Relaxed surfaces of GaO9Bi2VTi (Cm)

Miller indices refer to the conventional cell with roughly a = 5.2 Å, b = 24.9 Å, c = 5.2 Å, beta = 90.1°. A slab's termination, or an adsorbate's site, needn't be the most stable one. Unless it was free, the lattice is the bulk crystal's, which may come from another functional.

A (041) slab (12 Bi, 6 Ga, 54 O, 6 Ti and 6 V atoms), relaxed in r2SCAN+rVV10 with the first 30 atoms held:
84
Lattice="5.1964 0 0 2.6568 16.3834 0 0 0 26.5821" pbc="T T F"
Ga 3.49 16.309 11.183
O 3.769 8.151 11.374
Bi 3.969 12.695 11.628
O 2.457 10.551 11.72
O 5.048 10.647 11.833
O 6.987 15.818 11.775
V 3.717 9.361 12.377
Ti 3.904 5.405 12.487
O 5.991 13.109 12.503
O 1.547 0.896 12.572
Bi 3.637 1.826 12.814
O 2.42 3.675 12.842
O 5.025 3.804 12.915
O 2.404 6.306 13.24
Ga 6.72 14.648 13.19
O 5.002 6.435 13.347
Bi 6.264 11.02 13.644
O 2.516 8.923 13.706
O 5.102 9.034 13.777
O 3.221 14.154 13.786
Ti 1.306 7.343 14.091
V 1.089 3.381 14.207
O 4.174 11.432 14.513
O 5.991 15.61 14.573
Bi 1.312 0.164 14.816
O 2.475 2.068 14.79
O 5.085 2.158 14.887
O 1.142 4.593 15.209
Ga 3.461 12.979 15.206
O 3.74 4.821 15.397
O 3.813 11.997 7.163
Bi 4.069 16.206 7.663
O 5.151 14.312 7.826
O 2.77 14.511 8.048
O 3.381 0.266 8.442
V 3.886 13.009 8.357
O 2.525 3.207 8.528
O 4.184 7.398 8.482
O 5.088 3.279 8.589
Bi 3.786 5.064 8.598
O 1.358 5.989 8.576
O 5.768 9.966 8.712
Ga 3.91 1.91 8.985
O 3.135 9.868 9.342
Ti 4.609 8.739 9.42
O 0.706 0.898 9.591
O 2.491 12.475 9.563
Bi 6.377 14.495 9.613
O 5.081 12.456 9.699
Ti 6.92 10.756 9.823
V 1.263 6.353 10.176
Bi 1.336 3.057 10.275
O 6.193 8.003 10.505
O 3.422 2.21 10.732
O 2.715 5.468 10.719
O 4.222 14.729 10.694
O 5.108 5.401 10.765
Bi 3.857 9.249 15.55
O 2.444 7.278 15.747
O 6.903 12.566 15.722
O 5.042 7.409 15.884
Ti 3.804 2.008 16.451
V 3.661 5.991 16.472
O 5.858 9.911 16.736
O 4.154 13.82 16.714
O 2.407 0.4 16.86
Bi 6.333 15.006 16.902
O 4.97 0.515 16.956
O 2.317 2.915 17.239
Ti 1.102 4.144 17.178
Ga 6.76 11.473 17.153
O 4.832 3.105 17.438
O 2.447 5.525 17.652
O 5.077 5.727 17.662
Bi 6.179 7.586 17.758
O 3.227 11.265 17.827
V 1.092 0.045 18.308
Ga 4.669 10.279 18.323
O 4.387 8.549 18.612
O 5.714 11.805 18.668
O 2.596 15.143 18.794
O 5.123 15.184 18.8
Bi 3.954 13.387 18.854
O 1.095 1.184 19.387

A (010) slab (4 Bi, 2 Ga, 18 O, 2 Ti and 2 V atoms), relaxed in r2SCAN+rVV10:
28
Lattice="5.2226 0 0 -0.0292 5.1963 0 0 0 27.1542" pbc="T T F"
O 2.407 3.702 7.195
O 5.021 1.133 7.381
Ti 2.419 3.771 8.79
V 5.044 1.082 8.931
O 1.118 5.126 9.496
O 3.777 5.063 9.513
O 3.782 2.417 9.612
O 1.1 2.451 9.613
Bi 2.331 1.275 11.074
Bi 4.939 3.629 11.083
O 2.743 3.37 11.937
O 0.147 1.554 11.953
O 3.079 0.578 13.577
Ga 4.918 0.833 13.577
Ga 2.288 4.069 13.577
O 0.446 4.33 13.577
O 0.147 1.554 15.202
O 2.743 3.37 15.217
Bi 2.331 1.275 16.08
Bi 4.939 3.629 16.071
O 3.782 2.417 17.542
O 1.1 2.451 17.541
O 3.777 5.063 17.641
O 1.118 5.126 17.658
V 5.044 1.082 18.223
Ti 2.419 3.771 18.364
O 5.021 1.133 19.773
O 2.407 3.702 19.959

A (010) slab (8 Bi, 4 Ga, 36 O, 4 Ti and 4 V atoms), relaxed in r2SCAN+rVV10 with the first 20 atoms held:
56
Lattice="5.1964 0 0 0.0586 10.445 0 0 0 27.3171" pbc="T T F"
O 2.492 2.78 11.24
O 2.521 8.003 11.24
O 1.23 0.172 11.304
O 1.259 5.394 11.304
Ti 3.992 2.786 12.414
Ti 4.021 8.008 12.414
V 1.177 0.17 12.877
V 1.207 5.393 12.877
O 5.113 1.435 13.374
O 5.202 4.089 13.385
O 5.143 6.658 13.374
O 5.232 9.312 13.385
O 2.508 1.409 13.52
O 2.592 4.106 13.517
O 2.538 6.632 13.52
O 2.621 9.329 13.517
Bi 3.725 0.252 14.962
Bi 1.429 2.873 14.967
Bi 3.754 5.475 14.962
Bi 1.459 8.095 14.967
Bi 0.939 0.392 7.513
Bi 0.969 5.614 7.513
O 4.16 1.231 7.91
O 4.189 6.454 7.91
O 2.413 4.285 8.739
O 2.442 9.508 8.739
O 5.169 4.23 8.806
O 5.198 9.452 8.806
O 1.627 1.635 8.946
O 1.657 6.858 8.946
V 3.747 0.076 9.181
V 3.776 5.299 9.181
Ti 1.349 3.106 9.975
Ti 1.378 8.328 9.975
O 3.815 0.48 10.726
O 3.844 5.703 10.726
O 5.031 2.914 11.033
O 5.06 8.137 11.033
O 1.645 5.103 15.837
O 1.674 10.325 15.837
O 3.457 2.421 15.863
O 3.487 7.643 15.863
O 4.41 4.714 17.271
O 4.439 9.937 17.271
Ga 0.859 0.188 17.502
Ga 4.119 2.93 17.498
Ga 0.888 5.411 17.502
Ga 4.148 8.152 17.498
O 0.678 2.093 17.7
O 0.707 7.315 17.7
O 3.417 2.41 19.076
O 1.546 4.758 19.059
O 3.446 7.632 19.076
O 1.576 9.98 19.059
Bi 1.496 2.78 19.613
Bi 1.525 8.003 19.613

A (010) slab (8 Bi, 4 Ga, 36 O, 4 Ti and 4 V atoms), relaxed in r2SCAN+rVV10 with the first 32 atoms held:
56
Lattice="5.2226 0 0 -0.0292 5.1963 0 0 0 39.7763" pbc="T T F"
O 3.079 0.669 13.577
Ga 4.92 0.919 13.577
Ga 2.284 4.164 13.577
O 0.447 4.421 13.577
O 0.145 1.635 15.211
O 2.74 3.438 15.201
Bi 2.342 1.413 16.077
Bi 4.949 3.723 16.082
O 3.799 2.5 17.524
O 1.102 2.569 17.528
O 3.758 5.105 17.67
O 1.104 5.179 17.659
V 5.046 1.176 18.168
Ti 2.414 3.976 18.63
O 5.044 1.229 19.74
O 2.428 2.476 19.804
O 5.029 3.827 20.036
O 2.414 5.074 19.972
Ti 2.429 1.378 21.146
V 5.031 3.774 21.609
O 3.773 2.507 22.106
O 1.119 2.581 22.118
O 1.087 5.167 22.249
O 3.785 5.098 22.252
Bi 4.964 1.125 23.694
Bi 2.327 4.011 23.699
O 2.755 0.84 24.576
O 0.131 4.233 24.566
Ga 2.299 1.566 26.199
O 0.462 1.822 26.199
O 3.064 3.267 26.199
Ga 4.906 3.518 26.199
O 2.4 3.789 7.196
O 5.022 1.223 7.38
Ti 2.418 3.862 8.79
V 5.044 1.173 8.93
O 1.146 0.021 9.498
O 3.776 5.154 9.512
O 1.099 2.542 9.614
O 3.782 2.508 9.611
Bi 2.329 1.369 11.075
Bi 4.937 3.722 11.082
O 2.74 3.464 11.935
O 0.149 1.648 11.956
O 2.755 0.865 27.841
O 0.134 4.246 27.82
Bi 4.952 1.124 28.695
Bi 2.315 3.967 28.702
O 1.085 5.14 30.162
O 3.767 5.106 30.165
O 1.131 2.619 30.279
O 3.79 2.556 30.264
V 5.029 3.771 30.846
Ti 2.433 1.264 30.986
O 5.007 3.821 32.396
O 2.415 1.191 32.581
